Relaxed structures from a DFT study of these cases:
- a 2-atom Co cluster on bare Si(100), with buckled dimers (p(2×2))
- a single Co adatom on bare Si(100), with buckled dimers (p(2×2))
- a 3-atom Co cluster on bare Si(100), with buckled dimers (p(2×2))
- a 4-atom Co cluster on bare Si(100), with buckled dimers (p(2×2))
- a 5-atom Co cluster on bare Si(100), with buckled dimers (p(2×2))
- a 6-atom Co cluster on bare Si(100), with buckled dimers (p(2×2))

They can include metastable forms and reference structures, such as a clean host or a free molecule. Learned potentials proposed many of the starting structures, and made any amorphous part.

A slab (Co6H16Si56, net moment 2.9 μB), relaxed in rev-vdW-DF2 with the first 32 atoms held:
78
Lattice="10.8715 0 0 0 10.8715 0 0 0 27.7" pbc="T T F"
H 0.814 0.798 2.007
H 6.227 0.815 2
H 1.92 1.904 2.007
H 7.338 1.927 2
H 3.515 3.532 2.007
H 8.969 3.509 2
H 4.622 4.638 2.007
H 10.08 4.621 2
H 6.25 6.233 2.007
H 0.791 6.251 2
H 7.356 7.34 2.007
H 1.903 7.362 2
H 3.533 8.945 2
H 8.951 8.968 2.007
H 4.644 10.056 2
H 10.057 10.074 2.007
Si 0 0 2.928
Si 5.436 0 2.928
Si 2.718 2.718 2.928
Si 8.154 2.718 2.928
Si 0 5.436 2.928
Si 5.436 5.436 2.928
Si 2.718 8.154 2.928
Si 8.154 8.154 2.928
Si 4.077 1.359 4.287
Si 9.513 1.359 4.287
Si 1.359 4.077 4.287
Si 6.795 4.077 4.287
Si 4.077 6.795 4.287
Si 9.513 6.795 4.287
Si 1.359 9.513 4.287
Si 6.795 9.513 4.287
Si 8.15 0.027 5.636
Si 8.156 5.412 5.598
Si 0.014 8.183 5.638
Si 5.4 8.175 5.643
Si 0.001 2.691 5.658
Si 5.436 2.7 5.677
Si 2.721 5.449 5.655
Si 2.712 0.005 5.775
Si 6.775 6.762 6.884
Si 9.338 3.907 6.951
Si 4.038 4.056 7.009
Si 1.478 6.94 6.998
Si 9.574 9.611 6.961
Si 6.793 1.311 7.067
Si 1.341 1.434 7.136
Si 4.103 9.47 7.157
Si 0.15 5.24 7.914
Si 8.142 8.17 8.127
Si 5.574 5.329 8.275
Si 5.537 10.792 8.548
Si 8.186 2.409 8.624
Si 10.862 10.739 8.62
Si 2.896 2.873 8.713
Si 2.957 8.009 8.669
Co 9.314 4.36 9.223
Si 9.538 6.706 9.22
Co 0.803 1.996 9.27
Co 0.997 6.858 9.303
Si 6.84 3.995 9.741
Si 1.082 4.325 9.845
Si 7.047 9.392 9.823
Si 4.363 1.45 9.919
Si 4.334 6.497 9.914
Si 1.416 9.321 9.888
Si 9.621 1.441 10.286
Si 2.221 0.665 10.551
Si 6.504 7.197 10.584
Si 9.241 9.984 10.565
Si 3.524 4.419 10.871
Si 8.176 5.496 11.048
Co 10.383 3.363 11.13
Co 10.372 5.793 11.067
Si 10.707 8.028 11.133
Si 5.414 2.987 11.448
Si 1.255 2.361 11.936
Co 1.554 4.583 11.956
